Relaxed surfaces of Sb16Te3 (R-3m)

Miller indices refer to the conventional cell with roughly a = 4.4 Å, c = 109.7 Å. A slab's termination, or an adsorbate's site, needn't be the most stable one. Unless it was free, the lattice is the bulk crystal's, which may come from another functional.

A (0001) slab with Sb2Te3 beyond the crystal's formula (Sb18Te6), relaxed in r2SCAN+rVV10:
24
Lattice="4.3268 0 0 -2.1634 3.7471 0 0 0 58.284" pbc="T T F"
Te 0 0 7.169
Sb 0 2.498 8.822
Te 2.163 1.249 10.795
Sb 0 0 12.736
Te 0 2.498 14.432
Sb 2.163 1.249 16.973
Sb 0 0 18.487
Sb 0 2.498 20.796
Sb 2.163 1.249 22.304
Sb 0 0 24.594
Sb 0 2.498 26.101
Sb 2.163 1.249 28.388
Sb 0 0 29.896
Sb 0 2.498 32.183
Sb 2.163 1.249 33.69
Sb 0 0 35.98
Sb 0 2.498 37.488
Sb 2.163 1.249 39.797
Sb 0 0 41.311
Te 0 2.498 43.852
Sb 2.163 1.249 45.548
Te 0 0 47.489
Sb 0 2.498 49.462
Te 2.163 1.249 51.115

A (0001) slab with Te beyond the crystal's formula (Sb16Te4), relaxed in r2SCAN+rVV10:
20
Lattice="4.3268 0 0 -2.1634 3.7471 0 0 0 50.9914" pbc="T T F"
Te 0 0 7.567
Sb 0 2.498 9.279
Te 2.163 1.249 11.141
Sb 0 0 13.335
Sb 0 2.498 14.892
Sb 2.163 1.249 17.145
Sb 0 0 18.687
Sb 0 2.498 20.937
Sb 2.163 1.249 22.464
Sb 0 0 24.734
Sb 0 2.498 26.257
Sb 2.163 1.249 28.527
Sb 0 0 30.055
Sb 0 2.498 32.305
Sb 2.163 1.249 33.846
Sb 0 0 36.1
Sb 0 2.498 37.657
Te 2.163 1.249 39.85
Sb 0 0 41.712
Te 0 2.498 43.424

A (0001) slab with Sb2Te4 beyond the crystal's formula (Sb34Te10), relaxed in r2SCAN+rVV10:
44
Lattice="4.3268 0 0 0 7.4943 0 0 0 58.284" pbc="T T F"
Te 0 0.324 7.406
Sb 2.163 6.744 8.941
Te 2.163 1.34 10.897
Te 0 5.071 11.044
Sb 0 0.073 12.664
Sb 2.163 3.969 12.958
Te 0 2.572 14.622
Te 2.163 6.346 14.571
Sb 0 5.015 16.917
Sb 2.163 1.304 16.966
Sb 0 0.024 18.471
Sb 2.163 3.792 18.477
Sb 0 2.508 20.771
Sb 2.163 6.263 20.775
Sb 2.163 1.265 22.298
Sb 0 5.009 22.294
Sb 0 0.006 24.58
Sb 2.163 3.751 24.579
Sb 0 2.504 26.1
Sb 2.163 6.25 26.097
Sb 2.163 1.249 28.385
Sb 0 4.996 28.383
Sb 0 0 29.901
Sb 2.163 3.748 29.899
Sb 0 2.492 32.184
Sb 2.163 6.24 32.187
Sb 2.163 1.245 33.705
Sb 0 4.99 33.704
Sb 2.163 3.731 35.986
Sb 0 7.481 35.99
Sb 0 2.488 37.513
Sb 2.163 6.227 37.509
Sb 2.163 1.204 39.807
Sb 0 4.972 39.813
Sb 2.163 3.692 41.318
Sb 0 7.476 41.367
Te 0 2.425 43.662
Te 2.163 6.144 43.713
Sb 2.163 1.027 45.326
Sb 0 4.923 45.62
Te 0 7.419 47.24
Te 2.163 3.656 47.387
Sb 2.163 5.746 49.343
Te 0 4.673 50.878

A (0001) slab with Sb14 beyond the crystal's formula (Sb30Te3), relaxed in r2SCAN+rVV10:
33
Lattice="4.3268 0 0 -2.1634 3.7471 0 0 0 75.3531" pbc="T T F"
Sb 0 0 7.212
Sb 0 2.498 8.721
Sb 2.163 1.249 11.049
Sb 0 0 12.551
Sb 0 2.498 14.836
Sb 2.163 1.249 16.342
Sb 0 0 18.634
Sb 0 2.498 20.14
Sb 2.163 1.249 22.423
Sb 0 0 23.929
Sb 0 2.498 26.212
Sb 2.163 1.249 27.718
Sb 0 0 30.02
Sb 0 2.498 31.532
Te 2.163 1.249 34.045
Sb 0 0 35.729
Te 0 2.498 37.677
Sb 2.163 1.249 39.625
Te 0 0 41.309
Sb 0 2.498 43.821
Sb 2.163 1.249 45.333
Sb 0 0 47.635
Sb 0 2.498 49.141
Sb 2.163 1.249 51.424
Sb 0 0 52.93
Sb 0 2.498 55.213
Sb 2.163 1.249 56.719
Sb 0 0 59.011
Sb 0 2.498 60.517
Sb 2.163 1.249 62.802
Sb 0 0 64.304
Sb 0 2.498 66.632
Sb 2.163 1.249 68.141

A (0001) slab with Sb10 beyond the crystal's formula (Sb26Te3), relaxed in r2SCAN+rVV10:
29
Lattice="4.3268 0 0 -2.1634 3.7471 0 0 0 67.7032" pbc="T T F"
Sb 0 0 7.167
Sb 0 2.498 8.676
Sb 2.163 1.249 11
Sb 0 0 12.502
Sb 0 2.498 14.787
Sb 2.163 1.249 16.294
Sb 0 0 18.586
Sb 0 2.498 20.093
Sb 2.163 1.249 22.378
Sb 0 0 23.884
Sb 0 2.498 26.19
Sb 2.163 1.249 27.703
Te 0 0 30.218
Sb 0 2.498 31.903
Te 2.163 1.249 33.852
Sb 0 0 35.8
Te 0 2.498 37.485
Sb 2.163 1.249 40.001
Sb 0 0 41.514
Sb 0 2.498 43.819
Sb 2.163 1.249 45.325
Sb 0 0 47.611
Sb 0 2.498 49.117
Sb 2.163 1.249 51.409
Sb 0 0 52.916
Sb 0 2.498 55.202
Sb 2.163 1.249 56.704
Sb 0 0 59.027
Sb 0 2.498 60.537
